Relaxed structures from a DFT study of these cases:
- tricarbonyl(trimethylenemethane)ruthenium adsorbed on a full inhibitor layer of (dimethylamino)trimethylsilane (bound by SiMe3(NMe2) → SiC5H14N* + ½ H2; 2.0 per nm²) on bare Co(0001)
- the reaction Ru(tmm)(CO)3 → Ru(tmm)(CO)2* + CO* (Ru(tmm)(CO)3 = tricarbonyl(trimethylenemethane)ruthenium) at a full inhibitor layer of (dimethylamino)trimethylsilane (bound by SiMe3(NMe2) → SiC5H14N* + ½ H2; 2.0 per nm²) on bare Co(0001)
- the reaction Ru(tmm)(CO)3 → C7H5O3Ru* + H* (by C-H scission; Ru(tmm)(CO)3 = tricarbonyl(trimethylenemethane)ruthenium) at a full inhibitor layer of (dimethylamino)trimethylsilane (bound by SiMe3(NMe2) → SiC5H14N* + ½ H2; 2.0 per nm²) on bare Co(0001)
- tricarbonyl(trimethylenemethane)ruthenium adsorbed on a full inhibitor layer of (dimethylamino)trimethylsilane (bound by SiMe3(NMe2) → SiC5H14N* + ½ H2; 2.0 per nm²), less one molecule per cell, on bare Co(0001)
- the reaction Ru(tmm)(CO)3 → Ru(tmm)(CO)2* + CO* (Ru(tmm)(CO)3 = tricarbonyl(trimethylenemethane)ruthenium) at a full inhibitor layer of (dimethylamino)trimethylsilane (bound by SiMe3(NMe2) → SiC5H14N* + ½ H2; 2.0 per nm²), less one molecule per cell, on bare Co(0001)
- the reaction Ru(tmm)(CO)3 → C7H5O3Ru* + H* (by C-H scission; Ru(tmm)(CO)3 = tricarbonyl(trimethylenemethane)ruthenium) at a full inhibitor layer of (dimethylamino)trimethylsilane (bound by SiMe3(NMe2) → SiC5H14N* + ½ H2; 2.0 per nm²), less one molecule per cell, on bare Co(0001)

They can include metastable forms and reference structures, such as a clean host or a free molecule. Learned potentials proposed many of the starting structures, and made any amorphous part.

A slab (C22Co112H48N3O3RuSi3, net moment 200.5 μB), relaxed in r2SCAN+rVV10 with the first 56 atoms held:
192
Lattice="13.0347 0 0 -6.5174 11.2884 0 0 0 27.5" pbc="T T F"
Co 3.724 0.537 6
Co 10.242 0.537 6
Co -0.466 1.344 6
Co 6.052 1.344 6
Co 1.862 2.15 6
Co 8.38 2.15 6
Co 4.19 2.957 6
Co 10.707 2.957 6
Co 0 3.763 6
Co 6.517 3.763 6
Co 2.328 4.569 6
Co 8.845 4.569 6
Co -1.862 5.375 6
Co 4.655 5.375 6
Co 0.465 6.182 6
Co 6.983 6.182 6
Co -3.724 6.988 6
Co 2.793 6.988 6
Co -1.397 7.794 6
Co 5.121 7.794 6
Co 0.931 8.601 6
Co 7.448 8.601 6
Co -3.259 9.407 6
Co 3.259 9.407 6
Co -0.931 10.213 6
Co 5.586 10.213 6
Co -5.121 11.02 6
Co 1.397 11.02 6
Co 5.121 0.269 8.001
Co 11.638 0.269 8.001
Co 0.931 1.075 8.001
Co 7.448 1.075 8.001
Co 3.259 1.881 8.001
Co 9.776 1.881 8.001
Co -0.931 2.688 8.001
Co 5.586 2.688 8.001
Co 1.397 3.494 8.001
Co 7.914 3.494 8.001
Co 3.724 4.3 8.001
Co 10.242 4.3 8.001
Co -0.465 5.107 8.001
Co 6.052 5.107 8.001
Co 1.862 5.913 8.001
Co 8.38 5.913 8.001
Co -2.328 6.719 8.001
Co 4.19 6.719 8.001
Co 0 7.526 8.001
Co 6.517 7.526 8.001
Co -4.19 8.332 8.001
Co 2.328 8.332 8.001
Co -1.862 9.138 8.001
Co 4.655 9.138 8.001
Co 0.466 9.945 8.001
Co 6.983 9.945 8.001
Co -3.724 10.751 8.001
Co 2.793 10.751 8.001
Co 10.248 0.553 10.039
Co -0.458 1.35 10.026
Co 1.876 2.155 10.046
Co 6.525 3.766 10.048
Co 2.345 4.571 10.033
Co 6.993 6.184 10.04
Co -3.702 6.987 10.05
Co -1.395 7.8 10.044
Co 0.953 8.61 10.045
Co 7.46 8.601 10.039
Co -5.107 11.022 10.044
Co 1.41 11.025 10.037
Co 3.746 0.542 10.11
Co 6.032 1.327 10.1
Co 8.375 2.156 10.052
Co 4.191 2.96 10.06
Co 10.709 2.973 10.066
Co -0.002 3.791 10.088
Co 8.866 4.569 10.064
Co -1.841 5.376 10.108
Co 4.663 5.401 10.063
Co 0.449 6.165 10.08
Co 2.798 6.997 10.064
Co 5.122 7.815 10.105
Co -3.253 9.428 10.054
Co 3.29 9.409 10.11
Co -0.932 10.247 10.089
Co 5.576 10.193 10.084
Co 11.638 0.27 11.946
Co 0.907 1.079 11.935
Co 1.415 3.492 11.949
Co 1.867 5.886 11.927
Co 8.371 5.907 11.95
Co 0.031 7.565 11.935
Co -4.17 8.342 11.939
Co -1.845 9.121 11.945
Co 2.779 10.804 11.949
Co 7.45 1.093 11.97
Co 3.251 1.893 12.021
Co 9.778 1.9 11.963
Co -0.92 2.666 11.959
Co 5.605 2.722 11.966
Co 7.929 3.498 11.987
Co 3.744 4.315 11.958
Co 6.056 5.114 11.971
Co -2.327 6.717 12.024
Co 4.198 6.745 12.042
Co 6.568 7.523 11.959
Co 2.347 8.334 12.028
Co 0.475 9.963 11.963
Co 6.993 9.95 11.953
Co -3.737 10.752 12.027
Co 10.252 4.296 12.053
Co -0.428 5.103 12.233
Co 5.137 0.259 12.285
Co 4.685 9.16 12.267
C 3.479 0.625 13.737
C -1.911 5.456 13.782
C 3.619 8.082 13.782
H -3.748 11.109 14.026
H 3.013 1.567 14.083
H -2.538 4.624 14.14
H -2.399 6.382 14.135
H -0.261 7.45 14.062
H 2.554 8.186 14.081
H 2.737 10.489 14.114
H 5.283 2.494 14.195
H 3.966 7.105 14.167
N -0.537 5.362 14.308
H 7.504 7.795 14.311
H -2.503 8.528 14.255
N 4.409 9.199 14.332
N 4.789 0.438 14.379
H 2.046 3.462 14.387
H -0.575 1.873 14.487
H 6.274 6.575 14.637
C -0.04 6.656 14.793
H 0.552 9.574 14.786
C 3.576 10.317 14.806
H 4.166 11.233 14.849
H 10.947 2.671 14.897
H 1.042 6.614 14.933
C 5.29 1.696 14.951
H -6.063 10.794 14.997
C 6.776 7.45 15.055
C -1.059 2.52 15.228
H 8.123 2.794 15.21
C -2.694 8.981 15.235
H 6.314 1.565 15.293
H 8.576 5.167 15.348
H -3.752 9.248 15.264
C 1.738 3.79 15.386
Si -0.093 4.085 15.49
H 2.319 4.683 15.624
Si 5.632 8.802 15.58
Si -1.603 10.435 15.617
H -0.521 6.944 15.735
C 0.194 9.974 15.74
H 4.662 2.03 15.786
H 3.137 10.103 15.79
H 7.333 7.123 15.939
C 6.604 10.352 15.931
O 4.909 4.806 15.973
H -2.525 8.219 16.004
H 0.806 10.847 15.98
H 2.022 3.012 16.104
H -1.092 1.982 16.181
C 8.418 2.691 16.251
C 8.905 5.037 16.374
H 0.361 9.226 16.521
H 6.02 11.106 16.459
H 8.526 1.678 16.624
C 5.818 4.514 16.603
H -5.567 10.106 16.556
C 9.219 3.72 16.833
H 9.393 5.889 16.833
H 4.035 7.402 16.871
H 3.302 0.287 17.119
C 4.701 8.236 17.106
C -0.433 4.771 17.206
C -2.226 11.123 17.243
H -1.4 5.272 17.273
H 0.339 5.482 17.509
H 4.104 9.027 17.563
H 4.95 0.581 17.684
Ru 7.349 4.084 17.673
H -0.436 3.957 17.936
H 5.409 7.886 17.862
H -2.331 10.31 17.968
C 9.455 3.593 18.237
H 9.577 2.601 18.656
C 6.525 2.78 18.801
H 9.964 4.393 18.76
C 7.156 5.556 18.869
O 6.084 1.995 19.509
O 7.095 6.456 19.575

A slab (C22Co112H48N3O3RuSi3, net moment 200.5 μB), relaxed in r2SCAN+rVV10 with the first 56 atoms held:
192
Lattice="13.0347 0 0 -6.5174 11.2884 0 0 0 27.5" pbc="T T F"
Co 3.724 0.537 6
Co 10.242 0.537 6
Co -0.466 1.344 6
Co 6.052 1.344 6
Co 1.862 2.15 6
Co 8.38 2.15 6
Co 4.19 2.957 6
Co 10.707 2.957 6
Co 0 3.763 6
Co 6.517 3.763 6
Co 2.328 4.569 6
Co 8.845 4.569 6
Co -1.862 5.375 6
Co 4.655 5.375 6
Co 0.465 6.182 6
Co 6.983 6.182 6
Co -3.724 6.988 6
Co 2.793 6.988 6
Co -1.397 7.794 6
Co 5.121 7.794 6
Co 0.931 8.601 6
Co 7.448 8.601 6
Co -3.259 9.407 6
Co 3.259 9.407 6
Co -0.931 10.213 6
Co 5.586 10.213 6
Co -5.121 11.02 6
Co 1.397 11.02 6
Co 5.121 0.269 8.001
Co 11.638 0.269 8.001
Co 0.931 1.075 8.001
Co 7.448 1.075 8.001
Co 3.259 1.881 8.001
Co 9.776 1.881 8.001
Co -0.931 2.688 8.001
Co 5.586 2.688 8.001
Co 1.397 3.494 8.001
Co 7.914 3.494 8.001
Co 3.724 4.3 8.001
Co 10.242 4.3 8.001
Co -0.465 5.107 8.001
Co 6.052 5.107 8.001
Co 1.862 5.913 8.001
Co 8.38 5.913 8.001
Co -2.328 6.719 8.001
Co 4.19 6.719 8.001
Co 0 7.526 8.001
Co 6.517 7.526 8.001
Co -4.19 8.332 8.001
Co 2.328 8.332 8.001
Co -1.862 9.138 8.001
Co 4.655 9.138 8.001
Co 0.466 9.945 8.001
Co 6.983 9.945 8.001
Co -3.724 10.751 8.001
Co 2.793 10.751 8.001
Co 10.247 0.552 10.039
Co -0.458 1.349 10.026
Co 1.875 2.154 10.046
Co 6.525 3.765 10.048
Co 2.345 4.57 10.033
Co 6.992 6.183 10.04
Co -3.703 6.986 10.05
Co -1.396 7.799 10.044
Co 0.953 8.609 10.045
Co 7.459 8.6 10.04
Co -5.108 11.022 10.044
Co 1.41 11.025 10.037
Co 3.745 0.542 10.109
Co 6.032 1.327 10.1
Co 8.374 2.156 10.052
Co 4.191 2.96 10.059
Co 10.709 2.973 10.066
Co -0.002 3.791 10.088
Co 8.866 4.568 10.064
Co -1.841 5.375 10.108
Co 4.663 5.401 10.063
Co 0.448 6.165 10.08
Co 2.798 6.996 10.064
Co 5.122 7.815 10.105
Co -3.254 9.427 10.055
Co 3.29 9.408 10.11
Co -0.933 10.247 10.089
Co 5.575 10.193 10.084
Co 11.638 0.269 11.946
Co 0.907 1.078 11.935
Co 1.415 3.49 11.95
Co 1.867 5.886 11.928
Co 0.031 7.565 11.935
Co -4.17 8.341 11.939
Co -1.845 9.12 11.946
Co 2.778 10.805 11.949
Co 7.45 1.092 11.97
Co 3.251 1.892 12.021
Co 9.777 1.899 11.962
Co -0.92 2.665 11.96
Co 5.605 2.722 11.966
Co 7.928 3.497 11.987
Co 3.744 4.314 11.958
Co 6.055 5.114 11.971
Co 8.37 5.906 11.95
Co -2.328 6.716 12.025
Co 4.197 6.744 12.042
Co 6.567 7.522 11.96
Co 2.345 8.333 12.028
Co 6.993 9.949 11.953
Co 0.475 9.962 11.962
Co -3.737 10.752 12.029
Co 10.251 4.295 12.053
Co -0.429 5.102 12.233
Co 5.134 0.258 12.284
Co 4.684 9.16 12.268
C 3.476 0.628 13.737
C -1.908 5.456 13.782
C 3.616 8.085 13.782
H -3.754 11.116 14.029
H 3.013 1.573 14.083
H -2.536 4.622 14.136
H -2.396 6.381 14.136
H -0.255 7.448 14.064
H 2.55 8.189 14.079
H 2.732 10.491 14.111
H 5.287 2.492 14.194
H 3.963 7.109 14.168
N -0.535 5.36 14.309
H 7.509 7.827 14.324
H -2.508 8.527 14.258
N 4.404 9.203 14.333
N 4.786 0.438 14.379
H 2.05 3.48 14.389
H -0.594 1.884 14.464
H 6.283 6.594 14.613
C -0.037 6.653 14.796
H 0.549 9.582 14.789
C 3.571 10.323 14.803
H 4.161 11.239 14.844
H 10.935 2.672 14.924
H 1.045 6.61 14.938
C 5.29 1.695 14.951
H -6.086 10.81 15.037
C 6.776 7.464 15.055
C -1.062 2.519 15.226
H 8.115 2.805 15.2
C -2.7 8.982 15.236
H 6.314 1.56 15.293
H 8.579 5.177 15.333
H -3.758 9.251 15.263
C 1.735 3.784 15.394
Si -0.096 4.083 15.492
Si 5.62 8.802 15.587
Si -1.61 10.436 15.618
H 2.316 4.67 15.658
H -0.52 6.941 15.737
C 0.187 9.973 15.745
H 4.663 2.032 15.785
H 3.132 10.112 15.788
O 4.91 4.819 15.926
H 7.325 7.123 15.938
H -2.534 8.222 16.007
C 6.581 10.353 15.962
H 0.799 10.843 15.997
H 2.012 2.988 16.094
H -1.07 1.966 16.171
C 8.404 2.704 16.243
C 8.901 5.048 16.361
H 0.349 9.217 16.519
H 5.991 11.095 16.5
H 8.505 1.692 16.62
C 5.813 4.533 16.569
H -5.591 10.101 16.587
C 9.206 3.731 16.826
H 9.39 5.9 16.82
H 4.027 7.374 16.854
H 3.296 0.296 17.113
C 4.678 8.218 17.099
C -0.442 4.766 17.208
C -2.236 11.126 17.242
H -1.407 5.27 17.272
H 0.331 5.475 17.515
H 4.063 8.999 17.55
H 4.942 0.58 17.687
Ru 7.334 4.107 17.654
H -0.449 3.951 17.936
H 5.38 7.877 17.864
H -2.349 10.313 17.965
C 9.435 3.608 18.232
H 9.549 2.616 18.654
C 6.496 2.814 18.785
H 9.944 4.407 18.755
C 7.144 5.588 18.838
O 6.05 2.031 19.491
O 7.09 6.496 19.534

A slab (C22Co112H48N3O3RuSi3, net moment 199.8 μB), relaxed in r2SCAN+rVV10 with the first 56 atoms held:
192
Lattice="13.0347 0 0 -6.5174 11.2884 0 0 0 27.5" pbc="T T F"
Co 3.724 0.537 6
Co 10.242 0.537 6
Co -0.466 1.344 6
Co 6.052 1.344 6
Co 1.862 2.15 6
Co 8.38 2.15 6
Co 4.19 2.957 6
Co 10.707 2.957 6
Co 0 3.763 6
Co 6.517 3.763 6
Co 2.328 4.569 6
Co 8.845 4.569 6
Co -1.862 5.375 6
Co 4.655 5.375 6
Co 0.465 6.182 6
Co 6.983 6.182 6
Co -3.724 6.988 6
Co 2.793 6.988 6
Co -1.397 7.794 6
Co 5.121 7.794 6
Co 0.931 8.601 6
Co 7.448 8.601 6
Co -3.259 9.407 6
Co 3.259 9.407 6
Co -0.931 10.213 6
Co 5.586 10.213 6
Co -5.121 11.02 6
Co 1.397 11.02 6
Co 5.121 0.269 8.001
Co 11.638 0.269 8.001
Co 0.931 1.075 8.001
Co 7.448 1.075 8.001
Co 3.259 1.881 8.001
Co 9.776 1.881 8.001
Co -0.931 2.688 8.001
Co 5.586 2.688 8.001
Co 1.397 3.494 8.001
Co 7.914 3.494 8.001
Co 3.724 4.3 8.001
Co 10.242 4.3 8.001
Co -0.465 5.107 8.001
Co 6.052 5.107 8.001
Co 1.862 5.913 8.001
Co 8.38 5.913 8.001
Co -2.328 6.719 8.001
Co 4.19 6.719 8.001
Co 0 7.526 8.001
Co 6.517 7.526 8.001
Co -4.19 8.332 8.001
Co 2.328 8.332 8.001
Co -1.862 9.138 8.001
Co 4.655 9.138 8.001
Co 0.466 9.945 8.001
Co 6.983 9.945 8.001
Co -3.724 10.751 8.001
Co 2.793 10.751 8.001
Co 10.237 0.564 10.027
Co -0.466 1.344 10.013
Co 1.86 2.151 10.024
Co 2.353 4.571 10.03
Co -3.716 6.981 10.039
Co 0.957 8.62 10.033
Co 7.457 8.595 10.023
Co -5.123 11.007 10.026
Co 3.728 0.554 10.059
Co 6.042 1.349 10.092
Co 8.37 2.16 10.115
Co 4.187 2.966 10.065
Co 10.699 2.964 10.053
Co 6.516 3.75 10.139
Co -0.014 3.802 10.062
Co 8.853 4.576 10.062
Co -1.834 5.393 10.064
Co 4.674 5.388 10.105
Co 0.451 6.179 10.071
Co 6.976 6.159 10.068
Co 2.797 6.996 10.05
Co -1.395 7.817 10.058
Co 5.108 7.815 10.083
Co -3.23 9.407 10.057
Co 3.282 9.416 10.094
Co -0.934 10.214 10.078
Co 5.571 10.184 10.075
Co 1.377 11.065 10.055
Co 11.65 0.241 11.914
Co 0.927 1.057 11.926
Co -0.884 2.653 11.93
Co 1.372 3.501 11.905
Co 1.866 5.896 11.915
Co 6.514 7.542 11.936
Co 0.013 7.581 11.927
Co -4.184 8.342 11.921
Co -3.761 10.734 11.935
Co 2.762 10.796 11.912
Co 5.107 0.226 12.009
Co 3.205 1.851 11.981
Co 9.847 1.886 12.015
Co 3.705 4.319 12.017
Co 10.328 4.318 11.963
Co 8.398 5.977 11.987
Co 4.206 6.728 12.026
Co -2.304 6.757 11.987
Co 2.341 8.327 12.002
Co 6.978 9.927 11.96
Co 0.498 9.972 11.955
Co 5.471 2.657 12.088
Co 7.995 3.555 12.078
Co -1.884 9.177 12.134
Co 7.417 1.166 12.173
Co -0.418 5.13 12.238
Co 6.08 5.095 12.158
Co 4.654 9.143 12.29
C 7.537 4.942 13.542
C 8.411 2.095 13.565
C 3.862 2.911 13.725
C -1.916 5.442 13.732
H 4.764 0.182 13.773
H 3.21 3.825 13.787
C 3.568 8.141 13.797
H 3.141 2.061 13.878
C -2.026 10.368 13.854
H 2.653 10.589 13.935
H -2.445 6.375 14.011
H -0.51 7.52 14.018
H 2.482 8.215 14.025
O 9.538 1.918 14.064
H -2.539 4.614 14.115
O 8.19 5.849 14.08
H 0.527 9.482 14.05
H -3.095 10.407 14.122
H 3.927 7.186 14.207
Ru 6.834 3.193 14.305
N -0.563 5.426 14.304
H -5.466 9.784 14.344
H 0.371 2.199 14.438
N 4.281 9.285 14.357
H 11.651 2.325 14.669
C -0.129 6.766 14.725
C 3.406 10.402 14.72
H 10.502 0.025 14.849
H 4.766 5.154 14.798
H 0.958 6.818 14.759
H 6.221 6.859 14.835
H -6.428 11.193 14.789
C 4.756 3.011 14.9
H 0.444 11.033 14.905
N -1.312 9.838 14.995
C 0.116 9.986 14.956
C -0.413 2.516 15.134
C 6.966 10.227 15.147
H 2.193 4.838 15.24
H -3.949 8.223 15.224
H 5.214 0.917 15.279
C 5.167 4.299 15.326
C 5.412 1.938 15.553
Si -0.19 4.279 15.639
Si 5.56 9.119 15.614
H 2.844 10.193 15.638
H -0.542 7.032 15.706
C 6.002 7.34 15.789
H 0.577 9.51 15.823
C 7.822 3.392 15.867
H -0.346 1.891 16.031
H -5.418 10.399 16.006
C 1.582 4.618 16.12
H -2.918 7.143 16.145
C -3.409 8.119 16.169
H 2.936 0.296 16.305
H 5.184 6.804 16.274
H 5.444 4.46 16.36
H 6.893 7.22 16.408
Si -2.19 9.498 16.47
H 5.692 2.08 16.59
H 2.021 3.744 16.607
O 8.444 3.518 16.829
H -2.388 4.586 16.767
H 1.67 5.463 16.807
H -4.149 8.087 16.973
C -1.339 4.677 17.056
C -3.091 11.02 17.102
C 4.87 9.689 17.261
H 4.658 10.759 17.301
H -1.183 5.68 17.46
H 3.958 9.152 17.536
H 4.123 0.411 17.598
H -0.365 8.136 17.559
C -0.98 9.002 17.81
H -3.856 10.739 17.832
H -1.171 3.969 17.872
H 5.616 9.471 18.031
H -0.312 9.824 18.077
H -1.551 8.744 18.708

A slab (C15Co112H42N3Si3, net moment 200.6 μB), relaxed in r2SCAN+rVV10 with the first 56 atoms held:
175
Lattice="13.0347 0 0 -6.5174 11.2884 0 0 0 25" pbc="T T F"
Co 3.724 0.537 6
Co 10.242 0.537 6
Co -0.466 1.344 6
Co 6.052 1.344 6
Co 1.862 2.15 6
Co 8.38 2.15 6
Co 4.19 2.957 6
Co 10.707 2.957 6
Co 0 3.763 6
Co 6.517 3.763 6
Co 2.328 4.569 6
Co 8.845 4.569 6
Co -1.862 5.375 6
Co 4.655 5.375 6
Co 0.465 6.182 6
Co 6.983 6.182 6
Co -3.724 6.988 6
Co 2.793 6.988 6
Co -1.397 7.794 6
Co 5.121 7.794 6
Co 0.931 8.601 6
Co 7.448 8.601 6
Co -3.259 9.407 6
Co 3.259 9.407 6
Co -0.931 10.213 6
Co 5.586 10.213 6
Co -5.121 11.02 6
Co 1.397 11.02 6
Co 5.121 0.269 8.001
Co 11.638 0.269 8.001
Co 0.931 1.075 8.001
Co 7.448 1.075 8.001
Co 3.259 1.881 8.001
Co 9.776 1.881 8.001
Co -0.931 2.688 8.001
Co 5.586 2.688 8.001
Co 1.397 3.494 8.001
Co 7.914 3.494 8.001
Co 3.724 4.3 8.001
Co 10.242 4.3 8.001
Co -0.465 5.107 8.001
Co 6.052 5.107 8.001
Co 1.862 5.913 8.001
Co 8.38 5.913 8.001
Co -2.328 6.719 8.001
Co 4.19 6.719 8.001
Co 0 7.526 8.001
Co 6.517 7.526 8.001
Co -4.19 8.332 8.001
Co 2.328 8.332 8.001
Co -1.862 9.138 8.001
Co 4.655 9.138 8.001
Co 0.466 9.945 8.001
Co 6.983 9.945 8.001
Co -3.724 10.751 8.001
Co 2.793 10.751 8.001
Co 10.256 0.549 10.046
Co 8.389 2.158 10.048
Co 6.526 3.765 10.041
Co 8.852 4.574 10.046
Co -1.853 5.381 10.045
Co 4.657 5.393 10.047
Co 0.456 6.185 10.038
Co 6.991 6.184 10.038
Co -3.716 6.996 10.042
Co -1.388 7.814 10.03
Co 0.96 8.613 10.048
Co 7.461 8.61 10.038
Co 1.422 11.023 10.037
Co 3.743 0.552 10.109
Co 6.044 1.326 10.092
Co -0.455 1.357 10.061
Co 1.869 2.183 10.116
Co 4.197 2.954 10.054
Co 10.729 2.964 10.057
Co 0.022 3.766 10.11
Co 2.312 4.548 10.079
Co 2.797 6.993 10.057
Co 5.123 7.814 10.102
Co -3.249 9.432 10.063
Co 3.297 9.406 10.106
Co -0.927 10.248 10.09
Co 5.579 10.196 10.094
Co -5.101 11.035 10.052
Co 3.736 4.304 11.944
Co 10.207 4.309 11.95
Co 1.849 5.916 11.914
Co -2.334 6.724 11.947
Co 0.017 7.544 11.931
Co 6.576 7.51 11.943
Co 11.649 0.274 11.965
Co 0.922 1.062 11.967
Co 7.479 1.081 11.954
Co 3.272 1.896 12.046
Co 9.793 1.892 11.972
Co -0.94 2.7 12.042
Co 5.618 2.722 11.95
Co 7.928 3.494 11.978
Co -0.495 5.142 12.011
Co 6.06 5.118 11.957
Co 8.39 5.917 11.971
Co 4.186 6.713 12.016
Co -4.177 8.343 11.95
Co 2.353 8.357 12.035
Co -1.837 9.109 11.958
Co 0.498 9.95 11.959
Co 7.002 9.945 11.962
Co -3.702 10.754 12.037
Co 2.809 10.788 11.96
Co 5.165 0.255 12.237
Co 1.399 3.501 12.276
Co 4.717 9.107 12.279
C -0.219 3.997 13.734
C 3.624 7.968 13.746
C 3.697 0.625 13.776
H -0.746 4.946 14.003
H 1.414 5.955 13.989
H 3.87 6.907 13.971
H 3.252 1.583 14.113
H -0.902 3.196 14.077
H 2.59 8.134 14.119
H -3.487 11.107 14.135
H 5.324 2.557 14.174
N 5.057 0.457 14.318
H -1.223 8.316 14.347
H 3.348 10.566 14.255
N 1.078 3.912 14.436
H 6.098 5.919 14.406
N 4.581 8.855 14.415
H 8.004 8.221 14.646
H -2.882 8.832 14.63
H 1.163 0.729 14.693
H 6.759 1.657 14.689
C 5.674 1.713 14.787
C 1.609 5.233 14.801
H -5.647 9.842 14.93
H 1.099 10.278 14.919
H -0.503 1.147 15.027
H 2.684 5.171 14.965
C 3.959 10.049 15.005
C -1.883 8.81 15.069
C 7.433 8.835 15.349
H 4.737 10.742 15.325
C 0.506 1.168 15.446
C 5.817 6.249 15.411
Si 5.741 8.103 15.576
Si -1.241 10.474 15.566
H 1.119 5.65 15.696
H 4.885 5.751 15.691
H 5.413 1.935 15.831
Si 0.986 2.899 15.902
H 3.322 9.795 15.859
C 0.587 10.378 15.882
H -1.931 8.177 15.963
H 3.466 2.862 16.065
H 6.598 5.898 16.094
H 0.519 0.528 16.334
H -5.058 8.873 16.298
H 0.993 11.253 16.393
H -1.322 3.576 16.549
H 0.821 9.493 16.48
C 2.638 3.014 16.759
H -3.252 11.161 16.842
C -0.342 3.584 17.031
C -2.196 11.015 17.086
H 2.769 3.993 17.226
C 5.13 8.461 17.313
H -0.137 4.604 17.361
H 4.695 0.649 17.534
H 2.716 2.259 17.545
H 4.1 8.126 17.464
H 5.182 9.518 17.581
H -2.142 10.233 17.848
H -0.413 2.961 17.928
H 5.759 7.91 18.017
